Relaxed surfaces of Sr2Cu3O5 (Cmmm)

Miller indices refer to the conventional cell with roughly a = 3.9 Å, b = 19.4 Å, c = 3.5 Å. A slab's termination, or an adsorbate's site, needn't be the most stable one. Unless it was free, the lattice is the bulk crystal's, which may come from another functional.

A (111) slab (24 Cu, 40 O and 16 Sr atoms), relaxed in r2SCAN:
80
Lattice="9.8686 0 0 -1.5524 10.3526 0 0 0 25.7009" pbc="T T F"
O 8.292 9.01 8.096
O 2.371 9.733 8.425
O 3.256 4.524 8.457
Cu 5.019 4.888 8.625
O 6.904 4.931 8.641
Sr 6.476 7.778 8.704
Cu 4.114 10.032 8.656
Sr 7.119 2.429 8.772
O 5.925 10.252 8.827
Cu 9.505 0.216 8.989
Sr 0.463 8.399 9.04
Cu 8.658 5.468 9.115
Sr 1.397 3.112 9.222
O 0.637 5.559 9.26
O 1.518 0.557 9.388
Cu 2.591 5.953 9.473
Cu 3.385 0.792 9.553
O 5.245 1.234 9.802
O 4.472 6.4 9.764
O 9.082 1.867 10.045
O 8.229 6.811 10.397
O 2.306 7.403 10.773
O 3.102 2.261 10.869
Cu 4.148 7.761 11.011
Cu 4.937 2.595 11.084
Sr 7.179 0.233 11.341
O 6.809 2.839 11.263
O 6.012 8.026 11.312
Sr 6.364 5.411 11.366
Cu 8.73 3.16 11.475
Cu 7.917 8.294 11.555
Sr 1.132 0.808 11.809
O 0.764 3.378 11.787
Sr 0.394 5.99 11.801
O -0.059 8.537 11.791
Cu 1.815 8.848 12.001
Cu 2.621 3.671 12.118
O 3.678 9.137 12.278
O 4.482 3.969 12.39
O 7.536 9.743 12.829
O 8.321 4.488 12.872
O 1.506 10.263 13.311
O 2.31 5.095 13.423
Cu 4.919 0.208 13.583
Cu 4.173 5.383 13.701
O 6.776 0.501 13.914
Sr 6.408 3.071 13.893
O 6.047 5.695 13.91
Sr 5.594 8.242 13.9
Cu 7.939 5.938 14.146
Cu 8.679 0.719 14.226
Sr -0.377 8.821 14.335
O 0.731 1.04 14.439
Sr 0.361 3.646 14.361
O -0.025 6.206 14.389
Cu 2.603 1.284 14.618
Cu 1.84 6.47 14.69
O 4.438 1.619 14.833
O 3.682 6.829 14.928
O 7.627 7.42 15.305
O 8.326 2.012 15.656
O 2.295 2.645 15.9
O 1.516 7.831 15.938
Cu 4.155 3.087 16.149
Cu 3.398 8.278 16.228
O 6.022 3.323 16.313
O 5.351 8.674 16.44
Sr 6.143 0.768 16.48
Cu 7.199 8.763 16.586
Cu 7.904 3.663 16.712
Sr 5.525 5.832 16.662
Sr 0.421 1.451 16.93
O 0.063 3.98 16.874
Cu 1.874 4.2 17.045
Sr -0.488 6.453 16.998
O -0.916 9.301 17.06
Cu 0.969 9.343 17.076
O 2.732 9.707 17.245
O 3.617 4.499 17.276
O 7.564 5.222 17.608

A (111) slab with O added as an adsorbate (24 Cu, 41 O and 16 Sr atoms, net moment 2 μB), relaxed in r2SCAN with the first 55 atoms held:
81
Lattice="9.8686 0 0 -1.5524 10.3526 0 0 0 25.7009" pbc="T T F"
O 8.292 9.01 6.846
O 3.256 4.524 7.207
O 2.371 9.733 7.175
Cu 5.019 4.888 7.375
O 6.904 4.931 7.391
Cu 4.114 10.032 7.406
Sr 7.119 2.429 7.522
Sr 6.476 7.778 7.454
O 5.925 10.252 7.577
Cu 9.505 0.216 7.739
Sr 0.463 8.399 7.79
Cu 8.658 5.468 7.865
Sr 1.397 3.112 7.972
O 0.637 5.559 8.01
O 1.518 0.557 8.138
Cu 2.591 5.953 8.223
Cu 3.385 0.792 8.303
O 4.472 6.4 8.514
O 5.245 1.234 8.552
O 9.082 1.867 8.795
O 8.229 6.811 9.147
O 2.306 7.403 9.523
O 3.102 2.261 9.619
Cu 4.937 2.595 9.834
Cu 4.148 7.761 9.761
O 6.809 2.839 10.013
Sr 7.179 0.233 10.091
Sr 6.364 5.411 10.116
O 6.012 8.026 10.062
Cu 8.73 3.16 10.225
Cu 7.917 8.294 10.305
O 0.764 3.378 10.537
O -0.059 8.537 10.541
Sr 1.132 0.808 10.559
Sr 0.394 5.99 10.551
Cu 1.815 8.848 10.751
Cu 2.621 3.671 10.868
O 3.678 9.137 11.028
O 4.482 3.969 11.14
O 8.321 4.488 11.622
O 7.536 9.743 11.579
O 1.506 10.263 12.061
O 2.31 5.095 12.173
Cu 4.919 0.208 12.333
Cu 4.173 5.383 12.451
Sr 6.408 3.071 12.643
Sr 5.594 8.242 12.65
O 6.776 0.501 12.664
O 6.047 5.695 12.66
Cu 7.939 5.938 12.896
Cu 8.679 0.719 12.976
Sr 0.361 3.646 13.111
O -0.025 6.206 13.139
Sr -0.377 8.821 13.085
O 0.731 1.04 13.189
Cu 2.599 1.259 13.396
Cu 1.834 6.451 13.434
O 4.433 1.606 13.618
O 3.672 6.806 13.678
O 7.608 7.458 14.131
O 8.364 2.247 14.181
O 2.323 2.587 14.695
O 1.535 7.79 14.704
Cu 4.171 3.026 14.915
Cu 3.395 8.227 14.962
O 6.059 3.312 15.079
O 5.309 8.485 15.091
Sr 6.282 0.681 15.374
Cu 7.915 3.675 15.4
Sr 5.514 5.855 15.389
Cu 7.15 8.866 15.378
O 0.001 4.031 15.63
O -0.788 9.199 15.627
Sr -0.523 6.523 15.731
Sr 0.264 1.339 15.755
Cu 1.838 4.127 15.795
Cu 1.05 9.33 15.802
O 3.61 4.42 15.99
O 2.817 9.638 16.011
O 7.55 5.15 16.339
O 6.772 10.32 16.339

A (111) slab with O added as an adsorbate (24 Cu, 41 O and 16 Sr atoms, net moment 1.8 μB), relaxed in r2SCAN with the first 55 atoms held:
81
Lattice="9.8686 0 0 -1.5524 10.3526 0 0 0 25.7009" pbc="T T F"
O 8.292 9.01 6.846
O 3.256 4.524 7.207
O 2.371 9.733 7.175
Cu 5.019 4.888 7.375
O 6.904 4.931 7.391
Cu 4.114 10.032 7.406
Sr 7.119 2.429 7.522
Sr 6.476 7.778 7.454
O 5.925 10.252 7.577
Cu 9.505 0.216 7.739
Sr 0.463 8.399 7.79
Cu 8.658 5.468 7.865
Sr 1.397 3.112 7.972
O 0.637 5.559 8.01
O 1.518 0.557 8.138
Cu 2.591 5.953 8.223
Cu 3.385 0.792 8.303
O 4.472 6.4 8.514
O 5.245 1.234 8.552
O 9.082 1.867 8.795
O 8.229 6.811 9.147
O 2.306 7.403 9.523
O 3.102 2.261 9.619
Cu 4.937 2.595 9.834
Cu 4.148 7.761 9.761
O 6.809 2.839 10.013
Sr 7.179 0.233 10.091
Sr 6.364 5.411 10.116
O 6.012 8.026 10.062
Cu 8.73 3.16 10.225
Cu 7.917 8.294 10.305
O 0.764 3.378 10.537
O -0.059 8.537 10.541
Sr 1.132 0.808 10.559
Sr 0.394 5.99 10.551
Cu 1.815 8.848 10.751
Cu 2.621 3.671 10.868
O 3.678 9.137 11.028
O 4.482 3.969 11.14
O 8.321 4.488 11.622
O 7.536 9.743 11.579
O 1.506 10.263 12.061
O 2.31 5.095 12.173
Cu 4.919 0.208 12.333
Cu 4.173 5.383 12.451
Sr 6.408 3.071 12.643
Sr 5.594 8.242 12.65
O 6.776 0.501 12.664
O 6.047 5.695 12.66
Cu 7.939 5.938 12.896
Cu 8.679 0.719 12.976
Sr 0.361 3.646 13.111
O -0.025 6.206 13.139
Sr -0.377 8.821 13.085
O 0.731 1.04 13.189
Cu 2.594 1.259 13.412
Cu 1.824 6.464 13.46
O 4.436 1.648 13.624
O 3.668 6.82 13.702
O 8.338 2.111 14.09
O 7.612 7.373 14.108
O 2.338 2.627 14.705
O 1.473 7.824 14.73
Cu 4.15 3.024 14.933
Cu 3.361 8.305 14.965
O 5.928 3.351 15.081
O 5.339 8.633 15.168
Sr 6.236 0.75 15.323
Sr 5.488 5.95 15.339
Cu 7.199 8.79 15.329
O 0.248 4.16 15.644
Sr 0.129 1.623 15.802
Cu 2 4.256 15.828
Sr -0.526 6.42 15.77
O -0.946 9.387 15.769
Cu 0.926 9.397 15.775
O 2.697 9.743 15.943
O 3.761 4.373 16.077
Cu 7.36 3.611 16.425
O 7.386 5.363 16.606
O 7.785 1.945 16.79

A (111) slab with O added as an adsorbate (24 Cu, 41 O and 16 Sr atoms, net moment 2 μB), relaxed in r2SCAN with the first 55 atoms held:
81
Lattice="9.8686 0 0 -1.5524 10.3526 0 0 0 25.7009" pbc="T T F"
O 8.292 9.01 6.846
O 3.256 4.524 7.207
O 2.371 9.733 7.175
Cu 5.019 4.888 7.375
O 6.904 4.931 7.391
Cu 4.114 10.032 7.406
Sr 7.119 2.429 7.522
Sr 6.476 7.778 7.454
O 5.925 10.252 7.577
Cu 9.505 0.216 7.739
Sr 0.463 8.399 7.79
Cu 8.658 5.468 7.865
Sr 1.397 3.112 7.972
O 0.637 5.559 8.01
O 1.518 0.557 8.138
Cu 2.591 5.953 8.223
Cu 3.385 0.792 8.303
O 4.472 6.4 8.514
O 5.245 1.234 8.552
O 9.082 1.867 8.795
O 8.229 6.811 9.147
O 2.306 7.403 9.523
O 3.102 2.261 9.619
Cu 4.937 2.595 9.834
Cu 4.148 7.761 9.761
O 6.809 2.839 10.013
Sr 7.179 0.233 10.091
Sr 6.364 5.411 10.116
O 6.012 8.026 10.062
Cu 8.73 3.16 10.225
Cu 7.917 8.294 10.305
O 0.764 3.378 10.537
O -0.059 8.537 10.541
Sr 1.132 0.808 10.559
Sr 0.394 5.99 10.551
Cu 1.815 8.848 10.751
Cu 2.621 3.671 10.868
O 3.678 9.137 11.028
O 4.482 3.969 11.14
O 8.321 4.488 11.622
O 7.536 9.743 11.579
O 1.506 10.263 12.061
O 2.31 5.095 12.173
Cu 4.919 0.208 12.333
Cu 4.173 5.383 12.451
Sr 6.408 3.071 12.643
Sr 5.594 8.242 12.65
O 6.776 0.501 12.664
O 6.047 5.695 12.66
Cu 7.939 5.938 12.896
Cu 8.679 0.719 12.976
Sr 0.361 3.646 13.111
O -0.025 6.206 13.139
Sr -0.377 8.821 13.085
O 0.731 1.04 13.189
Cu 2.586 1.267 13.395
Cu 1.848 6.536 13.397
O 3.686 6.769 13.595
O 4.416 1.537 13.675
O 7.638 7.424 14.04
O 8.394 2.084 14.352
O 1.398 7.917 14.569
O 2.379 2.719 14.784
Cu 4.228 2.965 14.919
O 6.036 3.012 15.088
O 5.617 8.672 15.232
Sr 6.052 0.419 15.292
Sr 5.514 6.103 15.343
Cu 7.381 8.83 15.314
Cu 7.831 3.606 15.397
O 0.203 4.026 15.578
Sr 0.423 1.546 15.731
Cu 2.05 4.361 15.759
Sr -0.435 6.384 15.795
O -0.842 9.471 15.796
Cu 0.975 9.462 15.879
O 3.854 4.373 15.959
Cu 2.542 7.6 16.079
O 7.483 5.143 16.214
O 2.739 9.429 16.284
O 1.919 5.975 16.579
